Relaxed structures: F-43m InP(111)B on P63/mmc WSe2(0001)

4 cells of InP(111)B on 7 of WSe2(0001), with [1-10] along [5-4-10]; the film is strained by +4.9% and +4.9% in the plane and −2.7% along its normal. The learned potential PET-MAD placed the film on the substrate, for up to three pairs of terminations. DFT then relaxed up to 6 Å on each side of the interface, with the rest of the substrate held and the rest of the film rigid, and the same atoms of each slab alone.

The interface (28 In, 28 P, 56 Se and 28 W atoms), relaxed in r2SCAN+rVV10:
140
Lattice="-1.6497 8.5719 0 -6.5986 -5.7146 0 0 0 60.48" pbc="T T F"
Se -6.592 -1.912 6.777
Se -3.293 -1.912 6.777
Se -4.942 0.946 6.777
Se -1.643 0.946 6.777
Se -6.592 3.803 6.777
Se -3.293 3.803 6.777
Se -1.643 6.66 6.777
W -6.595 -3.817 8.44
W -4.945 -0.959 8.44
W -1.646 -0.959 8.44
W -6.595 1.898 8.44
W -3.296 1.898 8.44
W -4.945 4.755 8.44
W -1.646 4.755 8.44
Se -6.595 -1.912 10.101
Se -3.296 -1.912 10.101
Se -4.945 0.945 10.101
Se -1.646 0.945 10.101
Se -6.595 3.803 10.101
Se -3.296 3.803 10.101
Se -1.646 6.66 10.101
Se -6.599 -3.81 13.417
Se -4.949 -0.952 13.417
Se -1.65 -0.952 13.417
Se -6.599 1.905 13.417
Se -3.299 1.905 13.417
Se -4.949 4.762 13.417
Se -1.65 4.762 13.417
W -6.599 -1.905 15.083
W -3.299 -1.905 15.083
W -4.949 0.952 15.083
W -1.65 0.952 15.083
W -6.599 3.81 15.083
W -3.299 3.81 15.083
W -1.65 6.667 15.083
Se -6.599 -3.81 16.749
Se -4.949 -0.952 16.749
Se -1.65 -0.952 16.749
Se -6.599 1.905 16.749
Se -3.299 1.905 16.749
Se -4.949 4.762 16.749
Se -1.65 4.762 16.749
Se -6.599 -1.905 19.958
Se -3.299 -1.905 19.958
Se -4.949 0.952 19.958
Se -1.65 0.952 19.958
Se -6.599 3.81 19.958
Se -3.299 3.81 19.958
Se -1.65 6.667 19.958
W -6.599 -3.81 21.625
W -4.949 -0.952 21.625
W -1.65 -0.952 21.625
W -6.599 1.905 21.625
W -3.299 1.905 21.625
W -4.949 4.762 21.625
W -1.65 4.762 21.625
Se -6.599 -1.905 23.291
Se -3.299 -1.905 23.291
Se -4.949 0.952 23.291
Se -1.65 0.952 23.291
Se -6.599 3.81 23.291
Se -3.299 3.81 23.291
Se -1.65 6.667 23.291
Se -6.626 -3.811 26.593
Se -4.966 -0.951 26.575
Se -1.68 -0.961 26.581
Se -6.628 1.894 26.575
Se -3.333 1.911 26.575
Se -4.967 4.761 26.581
Se -1.681 4.768 26.581
W -6.622 -1.874 28.24
W -1.707 0.937 28.239
W -4.975 0.95 28.245
W -6.599 3.789 28.239
W -3.327 -1.911 28.255
W -3.322 3.81 28.255
W -1.68 6.667 28.255
Se -6.625 -3.811 29.832
Se -1.682 -0.955 29.93
Se -4.97 -0.946 29.922
Se -6.622 1.895 29.921
Se -3.335 1.906 29.922
Se -4.973 4.757 29.93
Se -1.675 4.766 29.93
In -6.624 -3.871 32.59
P -3.319 5.673 33.481
P -5.865 -1.649 33.725
P -2.325 1.408 33.738
P -6.725 2.95 33.744
In -4.973 0.902 34.147
In -3.958 -3.335 34.592
In -0.904 -0.702 34.596
In -1.801 3.904 34.59
P -4.966 0.915 36.834
P -4.132 -3.365 37.122
P -0.844 -0.52 37.126
P -1.673 3.782 37.121
In -6.614 -3.843 37.792
In -3.315 -0.986 37.792
In -7.439 0.443 37.792
In -4.14 3.3 37.792
P -6.617 -3.842 40.345
P -3.318 -0.985 40.345
P -7.442 0.444 40.345
P -4.143 3.301 40.345
In -5.79 -1.462 41.1
In -2.49 1.395 41.1
In -6.614 2.824 41.1
In -3.315 5.681 41.1
P -5.792 -1.461 43.652
P -2.493 1.397 43.652
P -6.617 2.825 43.652
P -3.318 5.682 43.652
In -4.14 -3.367 44.407
In -0.841 -0.509 44.407
In -4.965 0.919 44.407
In -1.666 3.777 44.407
P -4.143 -3.366 46.959
P -0.843 -0.508 46.959
P -4.967 0.92 46.959
P -1.668 3.778 46.959
In -6.614 -3.843 47.714
In -3.315 -0.986 47.714
In -7.439 0.443 47.714
In -4.14 3.3 47.714
P -6.619 -3.843 50.27
P -3.318 -0.986 50.267
P -7.443 0.439 50.27
P -4.139 3.301 50.27
In -5.808 -1.467 51.043
In -2.486 1.411 51.043
In -6.614 2.824 50.976
In -3.305 5.67 51.044
P -5.978 -1.5 53.636
P -2.435 1.572 53.634
P -6.616 2.823 53.583
P -3.192 5.541 53.637
In -4.081 -3.189 53.712
In -1.026 -0.542 53.713
In -4.849 0.776 53.713

The strained slab of F-43m InP(111)B alone (28 In and 28 P atoms), relaxed in r2SCAN+rVV10:
56
Lattice="-1.6497 8.5719 0 -6.5986 -5.7146 0 0 0 34.56" pbc="T T F"
In -6.624 -3.866 6.703
P -3.32 5.674 7.659
P -5.854 -1.645 7.904
P -2.333 1.417 7.912
P -6.727 2.939 7.912
In -4.973 0.902 8.322
In -3.954 -3.343 8.748
In -1.8 3.911 8.748
In -0.909 -0.702 8.753
P -4.969 0.907 11.01
P -4.14 -3.376 11.283
P -0.845 -0.523 11.288
P -1.671 3.769 11.282
In -6.617 -3.852 11.957
In -3.318 -0.995 11.957
In -7.442 0.434 11.957
In -4.143 3.291 11.957
P -6.62 -3.851 14.509
P -3.321 -0.994 14.509
P -7.445 0.435 14.509
P -4.145 3.292 14.509
In -5.793 -1.471 15.264
In -2.493 1.386 15.264
In -6.617 2.815 15.264
In -3.318 5.672 15.264
P -5.795 -1.47 17.816
P -2.496 1.387 17.816
P -6.62 2.816 17.816
P -3.321 5.673 17.816
In -4.143 -3.376 18.571
In -0.844 -0.518 18.571
In -4.968 0.91 18.571
In -1.668 3.767 18.571
P -4.145 -3.375 21.123
P -0.846 -0.517 21.123
P -4.97 0.911 21.123
P -1.671 3.768 21.123
In -6.617 -3.852 21.878
In -3.318 -0.995 21.878
In -7.442 0.434 21.878
In -4.143 3.291 21.878
P -6.622 -3.852 24.434
P -3.321 -0.995 24.431
P -7.446 0.43 24.434
P -4.142 3.292 24.434
In -6.617 2.815 25.14
In -5.811 -1.476 25.208
In -2.489 1.402 25.207
In -3.308 5.661 25.208
P -6.619 2.814 27.748
P -5.981 -1.509 27.8
P -2.438 1.563 27.798
P -3.195 5.532 27.801
In -4.084 -3.198 27.876
In -1.028 -0.551 27.877
In -4.852 0.767 27.877

The interface (28 In, 28 P, 56 Se and 28 W atoms), relaxed in r2SCAN+rVV10:
140
Lattice="-1.6497 8.5719 0 -6.5986 -5.7146 0 0 0 64" pbc="T T F"
Se -6.592 -1.912 7.682
Se -3.293 -1.912 7.682
Se -4.942 0.946 7.682
Se -1.643 0.946 7.682
Se -6.592 3.803 7.682
Se -3.293 3.803 7.682
Se -1.643 6.66 7.682
W -6.595 -3.817 9.346
W -4.945 -0.959 9.346
W -1.646 -0.959 9.346
W -6.595 1.898 9.346
W -3.296 1.898 9.346
W -4.945 4.755 9.346
W -1.646 4.755 9.346
Se -6.595 -1.912 11.006
Se -3.296 -1.912 11.006
Se -4.945 0.945 11.006
Se -1.646 0.945 11.006
Se -6.595 3.803 11.006
Se -3.296 3.803 11.006
Se -1.646 6.66 11.006
Se -6.599 -3.81 14.322
Se -4.949 -0.952 14.322
Se -1.65 -0.952 14.322
Se -6.599 1.905 14.322
Se -3.299 1.905 14.322
Se -4.949 4.762 14.322
Se -1.65 4.762 14.322
W -6.599 -1.905 15.988
W -3.299 -1.905 15.988
W -4.949 0.952 15.988
W -1.65 0.952 15.988
W -6.599 3.81 15.988
W -3.299 3.81 15.988
W -1.65 6.667 15.988
Se -6.599 -3.81 17.654
Se -4.949 -0.952 17.654
Se -1.65 -0.952 17.654
Se -6.599 1.905 17.654
Se -3.299 1.905 17.654
Se -4.949 4.762 17.654
Se -1.65 4.762 17.654
Se -6.599 -1.905 20.864
Se -3.299 -1.905 20.864
Se -4.949 0.952 20.864
Se -1.65 0.952 20.864
Se -6.599 3.81 20.864
Se -3.299 3.81 20.864
Se -1.65 6.667 20.864
W -6.599 -3.81 22.53
W -4.949 -0.952 22.53
W -1.65 -0.952 22.53
W -6.599 1.905 22.53
W -3.299 1.905 22.53
W -4.949 4.762 22.53
W -1.65 4.762 22.53
Se -6.599 -1.905 24.196
Se -3.299 -1.905 24.196
Se -4.949 0.952 24.196
Se -1.65 0.952 24.196
Se -6.599 3.81 24.196
Se -3.299 3.81 24.196
Se -1.65 6.667 24.196
Se -6.608 -3.797 27.452
Se -4.962 -0.938 27.454
Se -1.663 -0.933 27.453
Se -6.616 1.917 27.452
Se -3.315 1.92 27.451
Se -4.96 4.779 27.451
Se -1.661 4.774 27.451
W -6.609 -1.896 29.118
W -3.31 -1.887 29.118
W -4.967 0.967 29.117
W -1.663 0.972 29.12
W -6.608 3.821 29.119
W -3.312 3.824 29.116
W -1.667 6.678 29.119
Se -6.603 -3.8 30.786
Se -4.962 -0.938 30.789
Se -1.663 -0.928 30.784
Se -6.62 1.914 30.784
Se -3.321 1.922 30.78
Se -4.957 4.783 30.779
Se -1.66 4.77 30.779
P -1.634 1.89 33.943
P -5.849 3.335 33.943
P -2.488 6.27 33.95
In -0.024 0.025 34.927
In -3.957 1.991 34.944
In -1.409 4.203 34.941
In -4.604 5.303 34.941
P -3.349 -2.801 37.43
P -7.409 -1.395 37.43
P -4.162 1.415 37.432
P -0.024 0.027 37.486
In -5.805 -3.327 38.19
In -2.476 -0.447 38.19
In -6.638 0.995 38.189
In -3.324 3.835 38.196
P -5.794 -3.298 40.753
P -2.494 -0.441 40.753
P -6.619 0.988 40.753
P -3.319 3.845 40.753
In -4.966 -0.918 41.508
In -1.667 1.939 41.508
In -5.791 3.368 41.508
In -2.492 6.225 41.508
P -4.969 -0.917 44.06
P -1.67 1.94 44.06
P -5.794 3.369 44.06
P -2.494 6.226 44.06
In -3.317 -2.823 44.815
In -0.018 0.034 44.815
In -4.142 1.463 44.815
In -0.842 4.32 44.815
P -3.319 -2.822 47.367
P -0.02 0.035 47.367
P -4.144 1.464 47.367
P -0.845 4.321 47.367
In -5.791 -3.299 48.122
In -2.492 -0.442 48.122
In -6.616 0.987 48.122
In -3.317 3.844 48.122
P -5.794 -3.298 50.674
P -2.494 -0.441 50.674
P -6.619 0.988 50.674
P -3.319 3.845 50.674
In -4.964 -0.921 51.325
In -5.791 3.375 51.324
In -2.499 6.226 51.325
In -1.669 1.942 51.685
P -4.942 -0.948 53.873
P -5.783 3.415 53.868
P -2.536 6.218 53.872
In -3.319 -2.818 54.038
P -1.671 1.941 54.393
In -7.354 -1.13 54.886
In -4.424 1.415 54.884
In -8.084 2.682 54.886
P -6.621 0.989 56.363

The strained slab of F-43m InP(111)B alone (28 In and 28 P atoms), relaxed in r2SCAN+rVV10:
56
Lattice="-1.6497 8.5719 0 -6.5986 -5.7146 0 0 0 35.84" pbc="T T F"
P -1.647 1.886 6.709
P -5.851 3.341 6.708
P -2.486 6.261 6.709
In -0.028 0.021 7.699
In -3.966 1.987 7.716
In -1.413 4.198 7.713
In -4.604 5.301 7.714
P -3.349 -2.807 10.208
P -7.411 -1.399 10.207
P -4.162 1.413 10.21
P -0.025 0.022 10.263
In -5.806 -3.332 10.968
In -2.476 -0.452 10.967
In -6.639 0.991 10.967
In -3.324 3.83 10.976
P -5.793 -3.312 13.532
P -2.494 -0.455 13.532
P -6.618 0.973 13.532
P -3.319 3.831 13.532
In -4.966 -0.932 14.287
In -1.667 1.925 14.287
In -5.791 3.353 14.287
In -2.492 6.211 14.287
P -4.969 -0.932 16.839
P -1.669 1.926 16.839
P -5.793 3.354 16.839
P -2.494 6.212 16.839
In -3.317 -2.837 17.594
In -0.017 0.02 17.594
In -4.141 1.449 17.594
In -0.842 4.306 17.594
P -3.319 -2.836 20.146
P -0.02 0.021 20.146
P -4.144 1.45 20.146
P -0.844 4.307 20.146
In -5.791 -3.313 20.901
In -2.492 -0.456 20.901
In -6.616 0.972 20.901
In -3.317 3.83 20.901
P -5.793 -3.312 23.453
P -2.494 -0.455 23.453
P -6.618 0.973 23.453
P -3.319 3.831 23.453
In -4.964 -0.936 24.103
In -5.791 3.36 24.103
In -2.499 6.212 24.103
In -1.668 1.928 24.464
P -5.782 3.4 26.647
P -4.942 -0.963 26.652
P -2.535 6.204 26.651
In -3.318 -2.833 26.817
P -1.671 1.926 27.172
In -7.354 -1.145 27.665
In -4.424 1.401 27.663
In -8.084 2.667 27.665
P -6.621 0.975 29.142
